Relaxed structures from a DFT study of these cases:
- the reaction Y* + Hhfac(g) → Y(hfac)* + H* (on O) at a top Y atom (originally bonded to 5 O) on bare bixbyite Y2O3(111)
- a top Y atom (originally bonded to 5 O) carrying 1 hfac (the surface has 1 H on its O atoms) on bare bixbyite Y2O3(111)

They can include metastable forms and reference structures, such as a clean host or a free molecule. Learned potentials proposed many of the starting structures, and made any amorphous part.

A slab (C5F6H2O74Y48), relaxed in r2SCAN+rVV10 with the first 40 atoms held:
135
Lattice="14.9658 0 0 -7.4829 12.9608 0 0 0 27.5" pbc="T T F"
O -0.028 6.558 6
O -1.793 9.699 6
O 1.81 9.658 6
O 3.585 6.307 6.317
O -3.818 6.697 6.316
O 0.222 12.912 6.317
O 9.199 3.11 6.449
O 7.665 6.412 6.45
O 10.955 0.029 6.457
O 5.573 3.434 6.451
O 2.027 3.454 6.459
O 9.457 9.473 6.458
Y -0.003 8.639 6.75
Y 7.278 2.026 6.811
Y 9.565 5.29 6.811
Y 5.596 5.64 6.811
Y -1.866 5.791 6.893
Y 3.394 8.45 6.894
Y -1.538 11.675 6.894
Y 11.103 2.109 7.04
Y 3.754 2.286 7.041
Y 1.62 5.534 7.039
Y 7.582 8.562 7.041
Y -3.504 8.785 7.039
Y 1.873 11.597 7.039
Y 0.318 2.337 7.259
Y -5.621 11.512 7.259
Y 5.294 12.068 7.259
O 1.976 0.774 7.368
O 13.301 1.325 7.368
O 7.161 10.857 7.368
O 5.379 0.816 7.641
O 11.563 4.25 7.64
O 5.496 7.889 7.642
O -0.355 4.382 7.806
O 3.86 10.463 7.805
O -3.515 11.071 7.805
O -1.696 7.598 8.076
O 1.743 7.694 8.076
O -0.058 10.624 8.076
O 7.544 2.294 8.971
O 5.679 5.275 8.974
O 9.21 5.398 8.98
O 11.002 1.896 9.217
O 3.618 2.487 9.208
O 7.823 8.571 9.211
O 0.279 2.102 9.448
O 2.005 5.14 9.359
O -4.054 8.654 9.359
O -5.807 11.649 9.44
O 2.037 12.136 9.355
O 5.519 12.148 9.432
Y 2.137 0.88 9.811
Y 5.58 1.338 9.809
Y 11.007 4.149 9.82
Y 5.854 7.442 9.798
Y 7.174 10.666 9.808
Y 13.12 1.385 9.88
Y 0.003 4.33 10.012
Y 7.481 4.316 10.023
Y -3.736 10.797 10.015
Y 3.732 10.82 10.025
Y 9.099 1.188 10.205
Y 3.945 4.481 10.212
Y 1.835 7.259 10.215
Y 9.387 7.292 10.227
Y -2.142 7.76 10.202
Y 0.306 10.921 10.212
O -0.286 6.541 10.6
O 2.006 9.47 10.63
O -1.701 9.942 10.589
O -1.999 3.49 10.681
O 5.456 9.452 10.668
O -3.455 12.952 10.677
O 7.137 0.063 10.796
O 11.335 6.143 10.823
O 3.972 6.737 10.813
O 5.742 3.24 11.047
O 9.262 3.371 11.064
O 7.407 6.36 11.059
O 1.673 1.053 11.947
O 13.152 0.838 12.029
O 7.498 10.997 11.959
O 0.366 4.276 12.225
O -3.988 10.536 12.228
O 3.731 11.17 12.246
O 9.458 0.746 12.336
O 3.397 4.383 12.383
O 9.582 7.825 12.399
O 0.275 10.729 12.591
O 1.682 7.334 12.668
O -1.991 7.859 12.656
Y -0.306 6.33 12.781
Y -1.867 10.08 12.782
Y 2.213 9.59 12.861
Y 5.608 9.944 12.895
Y 7.378 0.054 12.989
Y -1.616 3.124 12.961
Y 11.215 6.341 12.996
Y 3.848 6.521 12.98
Y -3.981 12.819 12.981
Y 1.868 2.871 13.138
Y 9.014 9.933 13.122
Y 0.038 0.06 13.176
Y 5.388 3.344 13.214
Y 7.682 6.61 13.224
Y 11.358 0.232 13.275
Y 9.34 3.012 13.264
O 7.256 2.197 13.547
O 11.389 2.427 13.534
O 4.062 8.594 13.53
O -1.997 12.138 13.546
O -2.006 5.196 13.582
O 9.376 5.216 13.592
O 5.763 5.521 13.581
O 3.795 1.942 13.715
O 7.252 8.705 13.712
O 0.029 2.072 14.019
O -5.73 11.916 14.015
O 5.684 11.92 14.271
O 2.231 11.223 14.754
F 0.963 8.979 15.108
O 9.755 1.059 15.188
H 5.787 11.758 15.213
C 1.166 11.349 15.401
F -0.889 10.05 15.462
C 8.691 0.807 15.777
C 0.429 10.037 15.773
C 0.565 12.516 15.877
F 8.456 3.163 16.053
H -0.377 12.447 16.403
F 6.721 1.955 16.565
C 8.056 1.982 16.554
F 0.524 9.774 17.073
F 8.474 1.931 17.833

A slab (C5F6H2O74Y48), relaxed in r2SCAN+rVV10 with the first 40 atoms held:
135
Lattice="14.9658 0 0 -7.4829 12.9608 0 0 0 27.5" pbc="T T F"
O -0.028 6.558 6
O -1.793 9.699 6
O 1.81 9.658 6
O 3.585 6.307 6.317
O -3.818 6.697 6.316
O 0.222 12.912 6.317
O 9.199 3.11 6.449
O 7.665 6.412 6.45
O 10.955 0.029 6.457
O 5.573 3.434 6.451
O 2.027 3.454 6.459
O 9.457 9.473 6.458
Y -0.003 8.639 6.75
Y 7.278 2.026 6.811
Y 9.565 5.29 6.811
Y 5.596 5.64 6.811
Y -1.866 5.791 6.893
Y 3.394 8.45 6.894
Y -1.538 11.675 6.894
Y 11.103 2.109 7.04
Y 3.754 2.286 7.041
Y 1.62 5.534 7.039
Y 7.582 8.562 7.041
Y -3.504 8.785 7.039
Y 1.873 11.597 7.039
Y 0.318 2.337 7.259
Y -5.621 11.512 7.259
Y 5.294 12.068 7.259
O 1.976 0.774 7.368
O 13.301 1.325 7.368
O 7.161 10.857 7.368
O 5.379 0.816 7.641
O 11.563 4.25 7.64
O 5.496 7.889 7.642
O -0.355 4.382 7.806
O 3.86 10.463 7.805
O -3.515 11.071 7.805
O -1.696 7.598 8.076
O 1.743 7.694 8.076
O -0.058 10.624 8.076
O 7.544 2.294 8.971
O 5.68 5.274 8.974
O 9.21 5.399 8.98
O 11.002 1.896 9.217
O 3.619 2.486 9.208
O 7.822 8.571 9.211
O 0.28 2.102 9.448
O 2.005 5.139 9.359
O -4.054 8.654 9.359
O -5.807 11.65 9.44
O 2.037 12.136 9.355
O 5.519 12.149 9.432
Y 2.137 0.88 9.811
Y 5.581 1.338 9.809
Y 11.008 4.15 9.82
Y 5.854 7.443 9.798
Y 7.173 10.667 9.808
Y 13.12 1.386 9.878
Y 0.003 4.33 10.012
Y 7.481 4.316 10.022
Y -3.736 10.797 10.015
Y 3.731 10.819 10.026
Y 9.1 1.188 10.205
Y 3.946 4.48 10.212
Y 1.836 7.258 10.215
Y 9.387 7.292 10.226
Y -2.142 7.761 10.202
Y 0.306 10.92 10.213
O -0.286 6.541 10.6
O 2.005 9.469 10.629
O -1.702 9.942 10.588
O -1.999 3.491 10.68
O 5.456 9.453 10.668
O -3.454 12.952 10.677
O 7.138 0.063 10.798
O 11.335 6.144 10.823
O 3.972 6.735 10.812
O 5.744 3.239 11.048
O 9.262 3.372 11.063
O 7.407 6.361 11.059
O 1.674 1.054 11.947
O 13.154 0.841 12.028
O 7.497 10.998 11.959
O 0.366 4.276 12.225
O -3.988 10.537 12.228
O 3.729 11.169 12.249
O 9.46 0.748 12.337
O 3.398 4.382 12.382
O 9.582 7.826 12.398
O 0.275 10.729 12.591
O 1.684 7.33 12.667
O -1.991 7.859 12.656
Y -0.306 6.33 12.781
Y -1.868 10.082 12.782
Y 2.212 9.584 12.862
Y 5.607 9.943 12.895
Y 7.379 0.054 12.99
Y -1.616 3.125 12.961
Y 11.215 6.342 12.995
Y 3.849 6.518 12.979
Y -3.981 12.82 12.981
Y 1.869 2.872 13.138
Y 9.014 9.934 13.122
Y 0.039 0.06 13.177
Y 5.39 3.342 13.214
Y 7.682 6.611 13.223
Y 11.363 0.233 13.272
Y 9.34 3.014 13.259
O 11.387 2.429 13.536
O 4.064 8.591 13.528
O -1.996 12.14 13.545
O 7.261 2.196 13.553
O -2.007 5.197 13.581
O 9.376 5.217 13.59
O 5.765 5.519 13.581
O 3.795 1.942 13.716
O 7.252 8.706 13.711
O 0.029 2.073 14.019
O -5.73 11.917 14.014
O 5.686 11.922 14.27
O 2.224 11.163 14.774
F 0.912 8.944 15.093
O 9.801 0.987 15.196
H 5.784 11.761 15.213
C 1.153 11.306 15.406
F -0.924 10.039 15.452
C 8.731 0.759 15.783
C 0.393 10.004 15.766
C 0.571 12.485 15.877
F 8.538 3.12 16.041
H -0.375 12.438 16.397
F 6.795 1.945 16.601
C 8.129 1.95 16.563
F 0.48 9.728 17.064
F 8.573 1.906 17.832

A slab (C5F6H2O74Y48), relaxed in r2SCAN+rVV10 with the first 40 atoms held:
135
Lattice="14.9658 0 0 -7.4829 12.9608 0 0 0 27.5" pbc="T T F"
O -0.028 6.558 6
O -1.793 9.699 6
O 1.81 9.658 6
O 3.585 6.307 6.317
O -3.818 6.697 6.316
O 0.222 12.912 6.317
O 9.199 3.11 6.449
O 7.665 6.412 6.45
O 10.955 0.029 6.457
O 5.573 3.434 6.451
O 2.027 3.454 6.459
O 9.457 9.473 6.458
Y -0.003 8.639 6.75
Y 7.278 2.026 6.811
Y 9.565 5.29 6.811
Y 5.596 5.64 6.811
Y -1.866 5.791 6.893
Y 3.394 8.45 6.894
Y -1.538 11.675 6.894
Y 11.103 2.109 7.04
Y 3.754 2.286 7.041
Y 1.62 5.534 7.039
Y 7.582 8.562 7.041
Y -3.504 8.785 7.039
Y 1.873 11.597 7.039
Y 0.318 2.337 7.259
Y -5.621 11.512 7.259
Y 5.294 12.068 7.259
O 1.976 0.774 7.368
O 13.301 1.325 7.368
O 7.161 10.857 7.368
O 5.379 0.816 7.641
O 11.563 4.25 7.64
O 5.496 7.889 7.642
O -0.355 4.382 7.806
O 3.86 10.463 7.805
O -3.515 11.071 7.805
O -1.696 7.598 8.076
O 1.743 7.694 8.076
O -0.058 10.624 8.076
O 7.538 2.297 8.97
O 5.678 5.277 8.974
O 9.209 5.4 8.98
O 11.005 1.897 9.214
O 3.617 2.486 9.209
O 7.823 8.57 9.211
O 2.037 12.135 9.349
O 1.999 5.142 9.361
O -4.053 8.655 9.36
O -5.805 11.649 9.44
O 5.52 12.147 9.432
O 0.279 2.101 9.45
Y 2.139 0.88 9.815
Y 5.581 1.341 9.815
Y 11.008 4.151 9.82
Y 5.854 7.44 9.798
Y 7.174 10.665 9.807
Y 13.119 1.384 9.88
Y 0 4.328 10.016
Y 7.481 4.316 10.027
Y -3.736 10.799 10.013
Y 3.732 10.814 10.022
Y 9.101 1.193 10.19
Y 3.941 4.485 10.211
Y 1.83 7.263 10.217
Y 9.387 7.292 10.226
Y -2.142 7.759 10.201
Y 0.312 10.926 10.211
O -0.29 6.539 10.604
O 2.004 9.471 10.635
O -1.698 9.942 10.581
O -2.004 3.486 10.69
O 5.46 9.449 10.666
O -3.449 12.951 10.684
O 7.14 0.067 10.816
O 11.336 6.144 10.824
O 3.966 6.742 10.815
O 5.733 3.249 11.038
O 9.268 3.373 11.062
O 7.408 6.361 11.06
O 13.152 0.839 12.03
O 1.68 1.049 11.95
O 7.503 10.994 11.959
O 0.359 4.27 12.229
O -3.976 10.539 12.23
O 3.742 11.16 12.232
O 9.48 0.749 12.296
O 3.388 4.389 12.381
O 9.584 7.824 12.399
O 0.285 10.736 12.581
O 1.669 7.345 12.682
O -1.99 7.862 12.664
Y -0.31 6.324 12.785
Y -1.855 10.083 12.764
Y 2.206 9.604 12.873
Y 5.61 9.936 12.892
Y 7.42 0.053 13.002
Y -1.625 3.112 12.973
Y 11.21 6.339 12.997
Y 3.839 6.527 12.983
Y -3.96 12.817 12.994
Y 1.868 2.869 13.138
Y 9.02 9.933 13.121
Y 0.045 0.056 13.174
Y 5.387 3.349 13.206
Y 7.682 6.608 13.226
Y 11.356 0.212 13.259
Y 9.336 2.996 13.27
O 7.247 2.208 13.502
O 4.057 8.599 13.541
O 11.39 2.396 13.599
O -2.016 5.189 13.581
O 9.374 5.208 13.598
O 5.757 5.53 13.577
O -1.964 12.125 13.578
O 3.798 1.943 13.715
O 7.258 8.705 13.713
O 0.03 2.067 14.021
O -5.719 11.916 14.013
O 5.691 11.913 14.268
O 2.359 11.33 14.701
O 9.523 1.089 15.039
H 5.804 11.742 15.207
F 1.071 9.078 15.253
C 1.687 11.311 15.768
C 8.871 0.746 16.04
F 8.433 3.068 16.304
C 1.403 9.9 16.305
C 1.189 12.389 16.49
C 8.191 1.871 16.848
F 6.865 1.695 16.91
F 2.489 9.373 16.869
F 0.398 9.831 17.175
H 0.604 12.213 17.38
F 8.659 1.89 18.109

A slab (C5F6H2O74Y48), relaxed in r2SCAN+rVV10 with the first 40 atoms held:
135
Lattice="14.9658 0 0 -7.4829 12.9608 0 0 0 27.5" pbc="T T F"
O -0.028 6.558 6
O -1.793 9.699 6
O 1.81 9.658 6
O 3.585 6.307 6.317
O -3.818 6.697 6.316
O 0.222 12.912 6.317
O 9.199 3.11 6.449
O 7.665 6.412 6.45
O 10.955 0.029 6.457
O 5.573 3.434 6.451
O 2.027 3.454 6.459
O 9.457 9.473 6.458
Y -0.003 8.639 6.75
Y 7.278 2.026 6.811
Y 9.565 5.29 6.811
Y 5.596 5.64 6.811
Y -1.866 5.791 6.893
Y 3.394 8.45 6.894
Y -1.538 11.675 6.894
Y 11.103 2.109 7.04
Y 3.754 2.286 7.041
Y 1.62 5.534 7.039
Y 7.582 8.562 7.041
Y -3.504 8.785 7.039
Y 1.873 11.597 7.039
Y 0.318 2.337 7.259
Y -5.621 11.512 7.259
Y 5.294 12.068 7.259
O 1.976 0.774 7.368
O 13.301 1.325 7.368
O 7.161 10.857 7.368
O 5.379 0.816 7.641
O 11.563 4.25 7.64
O 5.496 7.889 7.642
O -0.355 4.382 7.806
O 3.86 10.463 7.805
O -3.515 11.071 7.805
O -1.696 7.598 8.076
O 1.743 7.694 8.076
O -0.058 10.624 8.076
O 7.544 2.294 8.971
O 5.679 5.275 8.974
O 9.21 5.398 8.98
O 11.002 1.896 9.217
O 3.618 2.487 9.208
O 7.823 8.571 9.211
O 0.279 2.102 9.448
O 2.005 5.14 9.359
O -4.054 8.654 9.359
O -5.806 11.649 9.44
O 2.037 12.136 9.355
O 5.519 12.148 9.432
Y 2.137 0.88 9.811
Y 5.58 1.339 9.809
Y 11.008 4.149 9.82
Y 5.855 7.442 9.798
Y 7.174 10.666 9.808
Y 13.12 1.385 9.879
Y 0.003 4.33 10.012
Y 7.481 4.316 10.023
Y -3.736 10.798 10.015
Y 3.732 10.82 10.025
Y 9.099 1.189 10.205
Y 3.945 4.481 10.212
Y 1.835 7.259 10.215
Y 9.388 7.292 10.227
Y -2.142 7.76 10.202
Y 0.306 10.921 10.212
O -0.286 6.541 10.6
O 2.006 9.47 10.63
O -1.701 9.942 10.589
O -1.998 3.49 10.68
O 5.456 9.452 10.668
O -3.454 12.953 10.677
O 7.137 0.063 10.796
O 11.335 6.143 10.823
O 3.972 6.737 10.812
O 5.743 3.24 11.047
O 9.262 3.371 11.064
O 7.408 6.361 11.059
O 1.673 1.053 11.947
O 13.153 0.838 12.029
O 7.498 10.997 11.959
O 0.366 4.276 12.224
O -3.987 10.536 12.228
O 3.732 11.17 12.246
O 9.458 0.746 12.336
O 3.397 4.384 12.383
O 9.583 7.826 12.398
O 0.276 10.73 12.591
O 1.683 7.334 12.668
O -1.99 7.859 12.657
Y -0.305 6.33 12.781
Y -1.867 10.08 12.782
Y 2.213 9.591 12.861
Y 5.608 9.943 12.894
Y 7.377 0.055 12.989
Y -1.616 3.124 12.96
Y 11.215 6.341 12.996
Y 3.848 6.521 12.979
Y -3.981 12.819 12.982
Y 1.869 2.871 13.138
Y 9.014 9.933 13.122
Y 0.038 0.06 13.176
Y 5.389 3.344 13.214
Y 7.683 6.61 13.224
Y 11.358 0.232 13.275
Y 9.34 3.012 13.264
O 7.256 2.198 13.547
O 11.389 2.427 13.532
O 4.062 8.595 13.531
O -1.997 12.137 13.547
O -2.006 5.196 13.581
O 9.376 5.216 13.592
O 5.764 5.522 13.581
O 3.795 1.942 13.715
O 7.252 8.706 13.711
O 0.029 2.072 14.019
O -5.73 11.916 14.014
O 5.685 11.921 14.271
O 2.238 11.227 14.753
F 0.973 8.982 15.104
O 9.757 1.062 15.185
H 5.786 11.757 15.213
C 1.174 11.351 15.402
F -0.879 10.049 15.471
C 8.695 0.809 15.777
C 0.44 10.038 15.775
C 0.572 12.517 15.88
F 8.46 3.164 16.051
H -0.368 12.446 16.409
F 6.725 1.957 16.566
C 8.06 1.984 16.554
F 0.543 9.771 17.074
F 8.479 1.935 17.832
